Relaxed structures from a DFT study of an adlayer of atomic Zn on Co(0001)

They can include metastable forms and reference structures, such as a clean host or a free molecule. Learned potentials proposed many of the starting structures, and made any amorphous part.

A slab (Co64Zn10, net moment 101.2 μB), relaxed in rev-vdW-DF2 with the first 32 atoms held:
74
Lattice="9.913 0 0 -4.9565 8.5849 0 0 0 20" pbc="T T F"
Co 0 1.431 6
Co 2.478 1.431 6
Co 4.957 1.431 6
Co 7.435 1.431 6
Co -1.239 3.577 6
Co 1.239 3.577 6
Co 3.717 3.577 6
Co 6.196 3.577 6
Co -2.478 5.723 6
Co 0 5.723 6
Co 2.478 5.723 6
Co 4.957 5.723 6
Co -3.717 7.87 6
Co -1.239 7.87 6
Co 1.239 7.87 6
Co 3.717 7.87 6
Co 1.239 0.715 8.001
Co 3.717 0.715 8.001
Co 6.196 0.715 8.001
Co 8.674 0.715 8.001
Co 0 2.862 8.001
Co 2.478 2.862 8.001
Co 4.957 2.862 8.001
Co 7.435 2.862 8.001
Co -1.239 5.008 8.001
Co 1.239 5.008 8.001
Co 3.717 5.008 8.001
Co 6.196 5.008 8.001
Co -2.478 7.154 8.001
Co 0 7.154 8.001
Co 2.478 7.154 8.001
Co 4.957 7.154 8.001
Co 0.007 1.425 10.03
Co 2.487 1.426 10.034
Co 4.963 1.426 10.032
Co 7.446 1.425 10.028
Co -1.231 3.582 10.032
Co 1.248 3.574 10.035
Co 3.726 3.572 10.029
Co 6.204 3.573 10.033
Co 2.486 5.718 10.036
Co 4.966 5.717 10.034
Co -3.701 7.859 10.035
Co 1.239 7.861 10.032
Co 3.726 7.867 10.03
Co -2.465 5.721 10.058
Co 0.002 5.723 10.058
Co -1.231 7.859 10.058
Co 1.247 0.702 11.974
Co 3.724 0.696 11.995
Co 6.205 0.704 11.965
Co 8.684 0.71 11.989
Co -0.003 2.858 11.971
Co 2.486 2.859 11.981
Co 4.96 2.86 11.977
Co 7.45 2.861 11.965
Co -1.231 4.998 12.021
Co 1.229 5.013 11.999
Co 3.723 5.002 11.981
Co 6.216 5.013 11.995
Co -2.472 7.15 12.023
Co 0.012 7.154 12.021
Co 2.478 7.158 11.971
Co 4.97 7.154 11.973
Zn 2.411 1.241 14.094
Zn 5.05 1.238 14.098
Zn -1.241 2.266 14.1
Zn 1.043 3.591 14.097
Zn 6.41 3.597 14.097
Zn 2.365 5.885 14.096
Zn 5.085 5.877 14.094
Zn -4.858 8.529 14.095
Zn 2.374 8.525 14.099
Zn 3.727 3.571 14.202

A slab (Co64Zn10, net moment 101.3 μB), relaxed in rev-vdW-DF2 with the first 32 atoms held:
74
Lattice="9.913 0 0 -4.9565 8.5849 0 0 0 20" pbc="T T F"
Co 0 1.431 6
Co 2.478 1.431 6
Co 4.957 1.431 6
Co 7.435 1.431 6
Co -1.239 3.577 6
Co 1.239 3.577 6
Co 3.717 3.577 6
Co 6.196 3.577 6
Co -2.478 5.723 6
Co 0 5.723 6
Co 2.478 5.723 6
Co 4.957 5.723 6
Co -3.717 7.87 6
Co -1.239 7.87 6
Co 1.239 7.87 6
Co 3.717 7.87 6
Co 1.239 0.715 8.001
Co 3.717 0.715 8.001
Co 6.196 0.715 8.001
Co 8.674 0.715 8.001
Co 0 2.862 8.001
Co 2.478 2.862 8.001
Co 4.957 2.862 8.001
Co 7.435 2.862 8.001
Co -1.239 5.008 8.001
Co 1.239 5.008 8.001
Co 3.717 5.008 8.001
Co 6.196 5.008 8.001
Co -2.478 7.154 8.001
Co 0 7.154 8.001
Co 2.478 7.154 8.001
Co 4.957 7.154 8.001
Co 0.008 1.426 10.047
Co 2.487 1.419 10.041
Co 4.961 1.42 10.04
Co 7.441 1.425 10.046
Co -1.231 3.574 10.046
Co 1.246 3.572 10.03
Co 3.724 3.573 10.024
Co 6.204 3.572 10.026
Co -2.466 5.725 10.04
Co 0.004 5.724 10.041
Co 2.486 5.719 10.027
Co 4.963 5.719 10.024
Co -3.703 7.867 10.041
Co 1.24 7.866 10.041
Co 3.725 7.866 10.03
Co -1.234 7.866 10.079
Co 1.263 0.701 12.002
Co 3.724 0.724 12.022
Co 6.185 0.702 11.995
Co 8.681 0.71 11.995
Co 0.008 2.859 11.995
Co 2.486 2.853 11.971
Co 4.962 2.852 11.964
Co 7.442 2.858 11.992
Co -1.232 5.024 11.995
Co 1.239 5.01 11.973
Co 3.723 5.004 11.973
Co 6.207 5.007 11.964
Co -2.482 7.144 12.022
Co 0.011 7.148 12.02
Co 2.477 7.154 11.973
Co 4.968 7.151 11.971
Zn 1.443 2.124 14.104
Zn 6 2.123 14.103
Zn 3.732 3.44 14.096
Zn -2.554 4.473 14.103
Zn 0.083 4.47 14.1
Zn 2.392 5.774 14.09
Zn 5.084 5.777 14.096
Zn -4.838 8.417 14.104
Zn 2.363 8.426 14.1
Zn -1.235 2.143 14.209

A slab (Co64Zn10, net moment 101.5 μB), relaxed in rev-vdW-DF2 with the first 32 atoms held:
74
Lattice="9.913 0 0 -4.9565 8.5849 0 0 0 20" pbc="T T F"
Co 0 1.431 6
Co 2.478 1.431 6
Co 4.957 1.431 6
Co 7.435 1.431 6
Co -1.239 3.577 6
Co 1.239 3.577 6
Co 3.717 3.577 6
Co 6.196 3.577 6
Co -2.478 5.723 6
Co 0 5.723 6
Co 2.478 5.723 6
Co 4.957 5.723 6
Co -3.717 7.87 6
Co -1.239 7.87 6
Co 1.239 7.87 6
Co 3.717 7.87 6
Co 1.239 0.715 8.001
Co 3.717 0.715 8.001
Co 6.196 0.715 8.001
Co 8.674 0.715 8.001
Co 0 2.862 8.001
Co 2.478 2.862 8.001
Co 4.957 2.862 8.001
Co 7.435 2.862 8.001
Co -1.239 5.008 8.001
Co 1.239 5.008 8.001
Co 3.717 5.008 8.001
Co 6.196 5.008 8.001
Co -2.478 7.154 8.001
Co 0 7.154 8.001
Co 2.478 7.154 8.001
Co 4.957 7.154 8.001
Co 0.011 1.421 10.048
Co 2.479 1.42 10.033
Co 4.964 1.43 10.038
Co 7.443 1.426 10.048
Co -1.232 3.57 10.03
Co 1.245 3.574 10.027
Co 3.727 3.572 10.023
Co 6.2 3.572 10.038
Co -2.47 5.721 10.04
Co 0.007 5.72 10.032
Co 2.484 5.72 10.028
Co 4.966 5.728 10.033
Co -1.233 7.863 10.04
Co 1.249 7.867 10.03
Co 3.731 7.866 10.048
Co -3.714 7.867 10.069
Co 1.249 0.72 12.024
Co 3.714 0.711 11.982
Co 6.187 0.704 11.988
Co 8.694 0.705 12.003
Co 0.003 2.852 11.982
Co 2.489 2.854 11.955
Co 4.964 2.857 11.996
Co 7.44 2.876 11.987
Co -1.229 4.988 11.977
Co 1.249 5.003 11.985
Co 3.729 5.003 11.955
Co 6.197 5.012 11.982
Co 4.957 7.144 12.024
Co -2.482 7.155 12.003
Co 0.022 7.154 11.978
Co 2.49 7.158 11.983
Zn 3.554 2.087 14.098
Zn 6.176 2.163 14.147
Zn -1.125 2.285 14.094
Zn 1.292 3.382 14.094
Zn 4.921 4.467 14.098
Zn -2.571 5.552 14.091
Zn 0.038 5.694 14.139
Zn 2.666 5.774 14.093
Zn -1.148 8.027 14.09
Zn 2.421 8.422 14.093

A slab (Co64Zn10, net moment 101.5 μB), relaxed in rev-vdW-DF2 with the first 32 atoms held:
74
Lattice="9.913 0 0 -4.9565 8.5849 0 0 0 20" pbc="T T F"
Co 0 1.431 6
Co 2.478 1.431 6
Co 4.957 1.431 6
Co 7.435 1.431 6
Co -1.239 3.577 6
Co 1.239 3.577 6
Co 3.717 3.577 6
Co 6.196 3.577 6
Co -2.478 5.723 6
Co 0 5.723 6
Co 2.478 5.723 6
Co 4.957 5.723 6
Co -3.717 7.87 6
Co -1.239 7.87 6
Co 1.239 7.87 6
Co 3.717 7.87 6
Co 1.239 0.715 8.001
Co 3.717 0.715 8.001
Co 6.196 0.715 8.001
Co 8.674 0.715 8.001
Co 0 2.862 8.001
Co 2.478 2.862 8.001
Co 4.957 2.862 8.001
Co 7.435 2.862 8.001
Co -1.239 5.008 8.001
Co 1.239 5.008 8.001
Co 3.717 5.008 8.001
Co 6.196 5.008 8.001
Co -2.478 7.154 8.001
Co 0 7.154 8.001
Co 2.478 7.154 8.001
Co 4.957 7.154 8.001
Co 0.012 1.424 10.039
Co 2.484 1.426 10.039
Co 4.969 1.424 10.039
Co 7.441 1.426 10.039
Co -1.229 3.572 10.02
Co 1.248 3.576 10.037
Co 3.728 3.572 10.02
Co 6.204 3.576 10.037
Co -2.469 5.723 10.036
Co 0.01 5.724 10.035
Co 2.488 5.723 10.036
Co 4.967 5.724 10.035
Co -3.707 7.873 10.05
Co -1.229 7.865 10.045
Co 1.25 7.873 10.05
Co 3.727 7.865 10.045
Co 1.251 0.717 12.02
Co 3.726 0.713 11.988
Co 6.208 0.717 12.02
Co 8.682 0.713 11.988
Co 0.003 2.853 11.973
Co 2.496 2.861 11.97
Co 4.959 2.853 11.973
Co 7.453 2.861 11.969
Co -1.226 4.989 11.964
Co 1.249 5 11.999
Co 3.73 4.989 11.964
Co 6.206 5 11.999
Co -2.488 7.153 11.994
Co 0.024 7.157 11.991
Co 2.469 7.154 11.994
Co 4.98 7.156 11.991
Zn -1.24 2.182 14.061
Zn 3.717 2.182 14.061
Zn 1.248 3.257 14.093
Zn 6.204 3.256 14.093
Zn -2.451 5.623 14.141
Zn 2.505 5.623 14.141
Zn 0.02 5.657 14.135
Zn 4.977 5.657 14.136
Zn -1.231 8.028 14.078
Zn 3.723 8.029 14.077

A slab (Co64Zn12, net moment 101 μB), relaxed in rev-vdW-DF2 with the first 32 atoms held:
76
Lattice="9.913 0 0 -4.9565 8.5849 0 0 0 20" pbc="T T F"
Co 0 1.431 6
Co 2.478 1.431 6
Co 4.957 1.431 6
Co 7.435 1.431 6
Co -1.239 3.577 6
Co 1.239 3.577 6
Co 3.717 3.577 6
Co 6.196 3.577 6
Co -2.478 5.723 6
Co 0 5.723 6
Co 2.478 5.723 6
Co 4.957 5.723 6
Co -3.717 7.87 6
Co -1.239 7.87 6
Co 1.239 7.87 6
Co 3.717 7.87 6
Co 1.239 0.715 8.001
Co 3.717 0.715 8.001
Co 6.196 0.715 8.001
Co 8.674 0.715 8.001
Co 0 2.862 8.001
Co 2.478 2.862 8.001
Co 4.957 2.862 8.001
Co 7.435 2.862 8.001
Co -1.239 5.008 8.001
Co 1.239 5.008 8.001
Co 3.717 5.008 8.001
Co 6.196 5.008 8.001
Co -2.478 7.154 8.001
Co 0 7.154 8.001
Co 2.478 7.154 8.001
Co 4.957 7.154 8.001
Co 0.01 1.422 10.031
Co 2.493 1.424 10.035
Co 4.968 1.424 10.033
Co 7.451 1.422 10.03
Co -1.226 3.58 10.045
Co 1.257 3.567 10.03
Co 3.731 3.567 10.035
Co 6.204 3.567 10.029
Co -2.457 5.711 10.047
Co 0.004 5.711 10.045
Co 2.491 5.719 10.031
Co 4.971 5.719 10.032
Co -3.707 7.859 10.032
Co -1.226 7.867 10.029
Co 1.254 7.859 10.03
Co 3.731 7.862 10.054
Co 1.248 0.706 11.972
Co 3.732 0.703 11.998
Co 6.212 0.706 11.971
Co 8.685 0.714 12.006
Co 0.009 2.856 11.971
Co 2.488 2.856 11.997
Co 4.974 2.855 11.998
Co 7.452 2.854 11.968
Co 1.249 5.003 11.971
Co 3.729 5.005 11.972
Co 6.211 5.002 11.973
Co -2.465 7.144 11.973
Co 0.015 7.143 11.968
Co 2.485 7.145 12.006
Co 4.974 7.144 12.006
Co -1.226 5 12.055
Zn 0.112 0.051 14.145
Zn 2.391 1.361 14.14
Zn -1.229 2.35 14.112
Zn 1.07 3.675 14.103
Zn 3.733 3.688 14.14
Zn 6.404 3.675 14.111
Zn -3.528 6.329 14.106
Zn 1.068 6.329 14.112
Zn 3.73 6.316 14.145
Zn -1.22 7.64 14.112
Zn 7.346 0.051 14.154
Zn 5.077 1.362 14.151

A slab (Co64Zn12, net moment 100.8 μB), relaxed in rev-vdW-DF2 with the first 32 atoms held:
76
Lattice="9.913 0 0 -4.9565 8.5849 0 0 0 20" pbc="T T F"
Co 0 1.431 6
Co 2.478 1.431 6
Co 4.957 1.431 6
Co 7.435 1.431 6
Co -1.239 3.577 6
Co 1.239 3.577 6
Co 3.717 3.577 6
Co 6.196 3.577 6
Co -2.478 5.723 6
Co 0 5.723 6
Co 2.478 5.723 6
Co 4.957 5.723 6
Co -3.717 7.87 6
Co -1.239 7.87 6
Co 1.239 7.87 6
Co 3.717 7.87 6
Co 1.239 0.715 8.001
Co 3.717 0.715 8.001
Co 6.196 0.715 8.001
Co 8.674 0.715 8.001
Co 0 2.862 8.001
Co 2.478 2.862 8.001
Co 4.957 2.862 8.001
Co 7.435 2.862 8.001
Co -1.239 5.008 8.001
Co 1.239 5.008 8.001
Co 3.717 5.008 8.001
Co 6.196 5.008 8.001
Co -2.478 7.154 8.001
Co 0 7.154 8.001
Co 2.478 7.154 8.001
Co 4.957 7.154 8.001
Co 0.013 1.422 10.038
Co 2.486 1.425 10.038
Co 4.972 1.424 10.019
Co 7.449 1.427 10.035
Co -1.227 3.572 10.037
Co 1.251 3.568 10.033
Co 3.73 3.567 10.039
Co 6.208 3.574 10.036
Co -2.465 5.723 10.045
Co 0.013 5.712 10.038
Co 2.49 5.716 10.038
Co 4.967 5.716 10.039
Co -3.699 7.859 10.044
Co -1.236 7.858 10.034
Co 1.253 7.864 10.018
Co 3.731 7.863 10.036
Co 1.245 0.687 11.993
Co 3.738 0.705 11.961
Co 6.205 0.704 11.967
Co 8.678 0.709 11.993
Co 2.486 2.85 11.999
Co 4.965 2.837 11.983
Co 0.011 2.856 11.985
Co 7.441 2.855 11.996
Co -1.245 5.011 11.992
Co 1.246 5 11.996
Co 3.725 4.993 11.978
Co 6.222 5.017 11.991
Co 2.473 7.147 11.981
Co -2.464 7.151 12.041
Co 0.011 7.161 11.963
Co 4.985 7.157 11.988
Zn 4.992 0.022 14.07
Zn 2.579 1.071 14.1
Zn 7.275 1.339 14.146
Zn 0.037 1.361 14.144
Zn 5.163 5.844 14.114
Zn -0.22 5.975 14.099
Zn 3.706 7.859 14.131
Zn 3.742 3.435 14.174
Zn -1.269 3.644 14.155
Zn 1.233 3.559 14.229
Zn 6.197 3.589 14.151
Zn 2.405 5.773 14.164

A slab (Co64Zn12, net moment 101.1 μB), relaxed in rev-vdW-DF2 with the first 32 atoms held:
76
Lattice="9.913 0 0 -4.9565 8.5849 0 0 0 20" pbc="T T F"
Co 0 1.431 6
Co 2.478 1.431 6
Co 4.957 1.431 6
Co 7.435 1.431 6
Co -1.239 3.577 6
Co 1.239 3.577 6
Co 3.717 3.577 6
Co 6.196 3.577 6
Co -2.478 5.723 6
Co 0 5.723 6
Co 2.478 5.723 6
Co 4.957 5.723 6
Co -3.717 7.87 6
Co -1.239 7.87 6
Co 1.239 7.87 6
Co 3.717 7.87 6
Co 1.239 0.715 8.001
Co 3.717 0.715 8.001
Co 6.196 0.715 8.001
Co 8.674 0.715 8.001
Co 0 2.862 8.001
Co 2.478 2.862 8.001
Co 4.957 2.862 8.001
Co 7.435 2.862 8.001
Co -1.239 5.008 8.001
Co 1.239 5.008 8.001
Co 3.717 5.008 8.001
Co 6.196 5.008 8.001
Co -2.478 7.154 8.001
Co 0 7.154 8.001
Co 2.478 7.154 8.001
Co 4.957 7.154 8.001
Co 2.492 1.429 10.037
Co 4.973 1.427 10.028
Co 7.453 1.419 10.034
Co -1.22 3.566 10.041
Co 1.257 3.566 10.037
Co 3.741 3.576 10.041
Co 6.208 3.568 10.035
Co -2.469 5.713 10.025
Co 0.008 5.708 10.028
Co 2.496 5.717 10.028
Co 4.969 5.717 10.037
Co -3.703 7.867 10.042
Co -1.235 7.862 10.029
Co 1.247 7.859 10.022
Co 3.732 7.868 10.036
Co 0.016 1.424 10.065
Co -0.016 7.13 11.947
Co 1.279 0.71 12.019
Co 3.739 0.7 11.967
Co 6.21 0.691 11.969
Co 8.685 0.71 12.024
Co 4.977 2.833 12.005
Co 7.458 2.847 11.974
Co 0.03 2.881 12.019
Co 2.508 2.863 11.991
Co -1.255 5.005 11.989
Co 1.246 5.012 11.965
Co 3.714 5.021 12.005
Co 6.214 5.004 11.984
Co -2.474 7.119 11.99
Co 2.476 7.161 11.971
Co 4.969 7.163 11.98
Zn 5.027 1.28 14.147
Zn 6.438 3.63 14.112
Zn 0.023 4.533 14.13
Zn 2.388 5.838 14.14
Zn 5.123 5.881 14.109
Zn -2.25 8.453 14.138
Zn 2.386 8.521 14.138
Zn -1.276 2.232 14.156
Zn 1.405 2.223 14.159
Zn 3.711 3.556 14.157
Zn -4.893 8.487 14.154
Zn 0.061 7.186 14.479

A slab (Co64Zn12, net moment 100.7 μB), relaxed in rev-vdW-DF2 with the first 32 atoms held:
76
Lattice="9.913 0 0 -4.9565 8.5849 0 0 0 20" pbc="T T F"
Co 0 1.431 6
Co 2.478 1.431 6
Co 4.957 1.431 6
Co 7.435 1.431 6
Co -1.239 3.577 6
Co 1.239 3.577 6
Co 3.717 3.577 6
Co 6.196 3.577 6
Co -2.478 5.723 6
Co 0 5.723 6
Co 2.478 5.723 6
Co 4.957 5.723 6
Co -3.717 7.87 6
Co -1.239 7.87 6
Co 1.239 7.87 6
Co 3.717 7.87 6
Co 1.239 0.715 8.001
Co 3.717 0.715 8.001
Co 6.196 0.715 8.001
Co 8.674 0.715 8.001
Co 0 2.862 8.001
Co 2.478 2.862 8.001
Co 4.957 2.862 8.001
Co 7.435 2.862 8.001
Co -1.239 5.008 8.001
Co 1.239 5.008 8.001
Co 3.717 5.008 8.001
Co 6.196 5.008 8.001
Co -2.478 7.154 8.001
Co 0 7.154 8.001
Co 2.478 7.154 8.001
Co 4.957 7.154 8.001
Co 0.008 1.424 10.033
Co 2.487 1.424 10.043
Co 4.967 1.428 10.038
Co 7.444 1.425 10.041
Co -1.232 3.572 10.032
Co 1.244 3.57 10.025
Co 3.721 3.576 10.043
Co 6.207 3.573 10.035
Co -2.466 5.728 10.029
Co 0.008 5.72 10.041
Co 2.488 5.714 10.042
Co 4.958 5.713 10.025
Co -3.7 7.862 10.03
Co -1.229 7.865 10.033
Co 1.252 7.865 10.038
Co 3.729 7.866 10.035
Co 1.233 0.677 11.988
Co 3.735 0.701 11.989
Co 6.205 0.717 12.002
Co 8.676 0.707 11.993
Co 0.006 2.856 11.982
Co 2.468 2.853 11.982
Co 4.955 2.873 11.99
Co 7.437 2.854 11.993
Co -1.269 5.012 11.986
Co 1.235 4.993 11.978
Co 3.749 5.021 12.024
Co 6.205 5.045 11.957
Co 2.496 7.139 11.986
Co 5.003 7.132 11.96
Co -2.453 7.162 12.012
Co 0.003 7.166 11.988
Zn 2.467 1.042 14.103
Zn 6.155 3.764 14.085
Zn -0.333 5.902 14.098
Zn 3.856 7.739 14.086
Zn 0.024 1.347 14.165
Zn 4.909 1.383 14.181
Zn 7.429 1.42 14.231
Zn -1.298 3.638 14.163
Zn 1.19 3.554 14.214
Zn 3.691 3.565 14.193
Zn 2.444 5.712 14.187
Zn 1.179 7.85 14.176

A slab (Co64Zn14, net moment 99.6 μB), relaxed in rev-vdW-DF2 with the first 32 atoms held:
78
Lattice="9.913 0 0 -4.9565 8.5849 0 0 0 20" pbc="T T F"
Co 0 1.431 6
Co 2.478 1.431 6
Co 4.957 1.431 6
Co 7.435 1.431 6
Co -1.239 3.577 6
Co 1.239 3.577 6
Co 3.717 3.577 6
Co 6.196 3.577 6
Co -2.478 5.723 6
Co 0 5.723 6
Co 2.478 5.723 6
Co 4.957 5.723 6
Co -3.717 7.87 6
Co -1.239 7.87 6
Co 1.239 7.87 6
Co 3.717 7.87 6
Co 1.239 0.715 8.001
Co 3.717 0.715 8.001
Co 6.196 0.715 8.001
Co 8.674 0.715 8.001
Co 0 2.862 8.001
Co 2.478 2.862 8.001
Co 4.957 2.862 8.001
Co 7.435 2.862 8.001
Co -1.239 5.008 8.001
Co 1.239 5.008 8.001
Co 3.717 5.008 8.001
Co 6.196 5.008 8.001
Co -2.478 7.154 8.001
Co 0 7.154 8.001
Co 2.478 7.154 8.001
Co 4.957 7.154 8.001
Co 0.01 1.425 10.038
Co 2.489 1.425 10.041
Co 4.968 1.424 10.04
Co 7.442 1.424 10.038
Co -1.229 3.571 10.037
Co 1.25 3.571 10.026
Co 3.728 3.57 10.041
Co 6.205 3.566 10.033
Co -2.464 5.715 10.017
Co 0.011 5.718 10.038
Co 2.488 5.718 10.038
Co 4.964 5.715 10.017
Co -3.706 7.867 10.017
Co -1.225 7.866 10.033
Co 1.249 7.866 10.038
Co 3.723 7.866 10.031
Co 1.244 0.693 11.993
Co 3.72 0.71 12.001
Co 6.201 0.712 12.004
Co 8.683 0.711 11.993
Co 0.015 2.861 11.986
Co 2.479 2.861 11.993
Co 4.962 2.862 12.001
Co 7.445 2.862 11.996
Co -1.246 5.012 11.99
Co 1.247 4.995 11.986
Co 3.739 5.015 11.993
Co 6.204 5.018 11.961
Co -2.483 7.142 11.961
Co 0.005 7.145 11.996
Co 2.487 7.149 11.993
Co 4.971 7.146 11.958
Zn 6.21 3.793 14.134
Zn 6.185 6.445 14.069
Zn -1.419 7.748 14.134
Zn 3.902 7.763 14.139
Zn 0.021 1.368 14.176
Zn 2.457 1.363 14.168
Zn 4.959 1.429 14.21
Zn 7.45 1.428 14.216
Zn -1.267 3.619 14.176
Zn 3.765 3.629 14.168
Zn -0.05 5.726 14.176
Zn 2.543 5.736 14.176
Zn 1.249 7.857 14.216
Zn 1.244 3.574 14.264

A slab (Co64Zn14, net moment 99.7 μB), relaxed in rev-vdW-DF2 with the first 32 atoms held:
78
Lattice="9.913 0 0 -4.9565 8.5849 0 0 0 20" pbc="T T F"
Co 0 1.431 6
Co 2.478 1.431 6
Co 4.957 1.431 6
Co 7.435 1.431 6
Co -1.239 3.577 6
Co 1.239 3.577 6
Co 3.717 3.577 6
Co 6.196 3.577 6
Co -2.478 5.723 6
Co 0 5.723 6
Co 2.478 5.723 6
Co 4.957 5.723 6
Co -3.717 7.87 6
Co -1.239 7.87 6
Co 1.239 7.87 6
Co 3.717 7.87 6
Co 1.239 0.715 8.001
Co 3.717 0.715 8.001
Co 6.196 0.715 8.001
Co 8.674 0.715 8.001
Co 0 2.862 8.001
Co 2.478 2.862 8.001
Co 4.957 2.862 8.001
Co 7.435 2.862 8.001
Co -1.239 5.008 8.001
Co 1.239 5.008 8.001
Co 3.717 5.008 8.001
Co 6.196 5.008 8.001
Co -2.478 7.154 8.001
Co 0 7.154 8.001
Co 2.478 7.154 8.001
Co 4.957 7.154 8.001
Co 0.009 1.426 10.041
Co 2.485 1.427 10.039
Co 4.966 1.428 10.037
Co 7.447 1.426 10.036
Co -1.228 3.571 10.039
Co 1.247 3.571 10.041
Co 3.725 3.567 10.028
Co 6.208 3.567 10.024
Co -2.463 5.717 10.024
Co 0.01 5.715 10.035
Co 2.485 5.718 10.027
Co 4.967 5.717 10.007
Co -3.705 7.868 10.027
Co -1.232 7.863 10.037
Co 1.252 7.862 10.037
Co 3.725 7.867 10.027
Co 1.246 0.704 11.999
Co 3.727 0.71 11.989
Co 6.195 0.708 11.982
Co 8.678 0.702 11.995
Co 0.008 2.857 12.003
Co 2.492 2.861 11.999
Co 4.965 2.87 11.99
Co 7.437 2.858 11.991
Co -1.235 5.007 11.991
Co 1.253 5.01 11.995
Co 3.734 5.009 11.959
Co 6.2 5.005 11.956
Co -2.482 7.142 11.99
Co 2.494 7.145 11.989
Co 4.964 7.14 11.959
Co 0.006 7.158 11.981
Zn 2.674 4.409 14.137
Zn 7.264 4.39 14.143
Zn 4.984 5.708 14.068
Zn 4.953 8.358 14.137
Zn 1.249 2.14 14.202
Zn 8.671 2.14 14.209
Zn 3.751 2.207 14.165
Zn 6.187 2.202 14.173
Zn 0.004 4.297 14.208
Zn -1.292 6.417 14.173
Zn 1.302 6.429 14.175
Zn -2.515 8.525 14.167
Zn 2.518 8.535 14.175
Zn 0.007 8.58 14.25

A slab (Co64Zn14, net moment 99.6 μB), relaxed in rev-vdW-DF2 with the first 32 atoms held:
78
Lattice="9.913 0 0 -4.9565 8.5849 0 0 0 20" pbc="T T F"
Co 0 1.431 6
Co 2.478 1.431 6
Co 4.957 1.431 6
Co 7.435 1.431 6
Co -1.239 3.577 6
Co 1.239 3.577 6
Co 3.717 3.577 6
Co 6.196 3.577 6
Co -2.478 5.723 6
Co 0 5.723 6
Co 2.478 5.723 6
Co 4.957 5.723 6
Co -3.717 7.87 6
Co -1.239 7.87 6
Co 1.239 7.87 6
Co 3.717 7.87 6
Co 1.239 0.715 8.001
Co 3.717 0.715 8.001
Co 6.196 0.715 8.001
Co 8.674 0.715 8.001
Co 0 2.862 8.001
Co 2.478 2.862 8.001
Co 4.957 2.862 8.001
Co 7.435 2.862 8.001
Co -1.239 5.008 8.001
Co 1.239 5.008 8.001
Co 3.717 5.008 8.001
Co 6.196 5.008 8.001
Co -2.478 7.154 8.001
Co 0 7.154 8.001
Co 2.478 7.154 8.001
Co 4.957 7.154 8.001
Co 0.01 1.428 10.038
Co 2.484 1.428 10.03
Co 4.968 1.429 10.016
Co 7.449 1.428 10.032
Co -1.227 3.571 10.04
Co 1.247 3.571 10.038
Co 3.727 3.572 10.038
Co 6.207 3.572 10.04
Co -2.468 5.717 10.04
Co 0.01 5.713 10.032
Co 2.489 5.717 10.037
Co 4.967 5.718 10.026
Co -3.708 7.865 10.038
Co -1.231 7.862 10.017
Co 1.253 7.862 10.017
Co 3.728 7.865 10.037
Co 1.248 0.709 11.993
Co 3.732 0.706 11.958
Co 6.19 0.703 11.961
Co 8.679 0.705 11.995
Co 4.961 2.838 11.991
Co 0.005 2.858 12.003
Co 2.487 2.856 11.992
Co 7.437 2.855 11.999
Co -1.233 5.006 11.999
Co 1.25 5.006 11.995
Co 3.733 5.007 11.986
Co 6.197 5.007 11.993
Co 4.964 7.14 11.985
Co -2.457 7.161 11.992
Co 0.008 7.162 11.958
Co 2.471 7.157 11.989
Zn 2.661 1.319 14.139
Zn 7.257 1.304 14.133
Zn 0.015 5.941 14.131
Zn -0.013 8.584 14.066
Zn 0.011 1.415 14.216
Zn 3.739 3.506 14.175
Zn 6.175 3.502 14.166
Zn -1.236 3.572 14.21
Zn 1.255 3.572 14.217
Zn -2.431 5.77 14.167
Zn 2.451 5.761 14.176
Zn -3.652 7.878 14.176
Zn 3.668 7.868 14.176
Zn 4.961 5.714 14.265

A slab (Co64Zn14, net moment 99.6 μB), relaxed in rev-vdW-DF2 with the first 32 atoms held:
78
Lattice="9.913 0 0 -4.9565 8.5849 0 0 0 20" pbc="T T F"
Co 0 1.431 6
Co 2.478 1.431 6
Co 4.957 1.431 6
Co 7.435 1.431 6
Co -1.239 3.577 6
Co 1.239 3.577 6
Co 3.717 3.577 6
Co 6.196 3.577 6
Co -2.478 5.723 6
Co 0 5.723 6
Co 2.478 5.723 6
Co 4.957 5.723 6
Co -3.717 7.87 6
Co -1.239 7.87 6
Co 1.239 7.87 6
Co 3.717 7.87 6
Co 1.239 0.715 8.001
Co 3.717 0.715 8.001
Co 6.196 0.715 8.001
Co 8.674 0.715 8.001
Co 0 2.862 8.001
Co 2.478 2.862 8.001
Co 4.957 2.862 8.001
Co 7.435 2.862 8.001
Co -1.239 5.008 8.001
Co 1.239 5.008 8.001
Co 3.717 5.008 8.001
Co 6.196 5.008 8.001
Co -2.478 7.154 8.001
Co 0 7.154 8.001
Co 2.478 7.154 8.001
Co 4.957 7.154 8.001
Co 0.014 1.424 10.017
Co 2.488 1.427 10.038
Co 4.966 1.427 10.038
Co 7.442 1.424 10.017
Co -1.229 3.576 10.017
Co 1.253 3.575 10.032
Co 3.726 3.575 10.038
Co 6.201 3.575 10.03
Co -2.469 5.719 10.038
Co 0.011 5.719 10.04
Co 2.49 5.718 10.04
Co 4.963 5.718 10.038
Co -3.708 7.864 10.038
Co -1.229 7.865 10.026
Co 1.249 7.864 10.04
Co 3.727 7.86 10.032
Co 1.231 0.722 11.99
Co 3.725 0.705 11.986
Co 6.217 0.725 11.993
Co 8.681 0.728 11.96
Co -0.005 2.852 11.96
Co 2.483 2.854 11.995
Co 4.964 2.858 11.993
Co 7.448 2.856 11.957
Co -1.235 4.987 11.992
Co 1.242 5.004 12
Co 3.723 5.006 12.004
Co 6.204 5.005 11.993
Co -2.464 7.155 11.986
Co 0.001 7.155 11.993
Co 2.484 7.156 12
Co 4.966 7.157 11.995
Zn 8.662 2.154 14.067
Zn 1.058 3.457 14.133
Zn 6.38 3.471 14.14
Zn 3.732 8.088 14.132
Zn 2.427 1.435 14.177
Zn 5.022 1.445 14.175
Zn 3.727 3.566 14.218
Zn -2.457 5.66 14.175
Zn -0.021 5.657 14.168
Zn 2.481 5.723 14.21
Zn 4.972 5.723 14.217
Zn -3.745 7.913 14.177
Zn 1.287 7.922 14.168
Zn -1.235 7.868 14.263
